Relaxed crystal structures

SrCa2Pt (Cmcm), relaxed in r2SCAN+rVV10:
{"group": "Cmcm", "cell": {"a": 4.202, "b": 13.167, "c": 9.354}, "sites": [["Sr", "4c", 0, 0.0732, 0.25], ["Ca", "8f", 0, 0.3437, 0.0673], ["Pt", "4c", 0, 0.7469, 0.25]]}

BaMg2Pt (Cmcm), relaxed in r2SCAN+rVV10:
{"group": "Cmcm", "cell": {"a": 4.416, "b": 11.767, "c": 8.123}, "sites": [["Ba", "4c", 0, 0.049, 0.25], ["Mg", "8f", 0, 0.3237, 0.0625], ["Pt", "4c", 0, 0.774, 0.25]]}

RaCa2Pt (Cmcm), relaxed in r2SCAN+rVV10:
{"group": "Cmcm", "cell": {"a": 4.299, "b": 13.926, "c": 9.472}, "sites": [["Ra", "4c", 0, 0.0686, 0.25], ["Ca", "8f", 0, 0.3357, 0.0705], ["Pt", "4c", 0, 0.7479, 0.25]]}

SrMg2Pt (Cmcm), relaxed in r2SCAN+rVV10:
{"group": "Cmcm", "cell": {"a": 4.313, "b": 11.273, "c": 8.081}, "sites": [["Sr", "4c", 0, 0.0525, 0.25], ["Mg", "8f", 0, 0.3317, 0.0609], ["Pt", "4c", 0, 0.7704, 0.25]]}

BaCa2Pt (Cmcm), relaxed in r2SCAN+rVV10:
{"group": "Cmcm", "cell": {"a": 4.219, "b": 13.806, "c": 9.492}, "sites": [["Ba", "4c", 0, 0.074, 0.25], ["Ca", "8f", 0, 0.3393, 0.0702], ["Pt", "4c", 0, 0.7462, 0.25]]}

CaMg2Pt (Cmcm), relaxed in r2SCAN+rVV10:
{"group": "Cmcm", "cell": {"a": 4.241, "b": 10.499, "c": 8.053}, "sites": [["Ca", "4c", 0, 0.0568, 0.25], ["Mg", "8f", 0, 0.3413, 0.0588], ["Pt", "4c", 0, 0.7683, 0.25]]}

RaMg2Pt (Cmcm), relaxed in r2SCAN+rVV10:
{"group": "Cmcm", "cell": {"a": 4.425, "b": 12.211, "c": 8.186}, "sites": [["Ra", "4c", 0, 0.0457, 0.25], ["Mg", "8f", 0, 0.3175, 0.0648], ["Pt", "4c", 0, 0.771, 0.25]]}
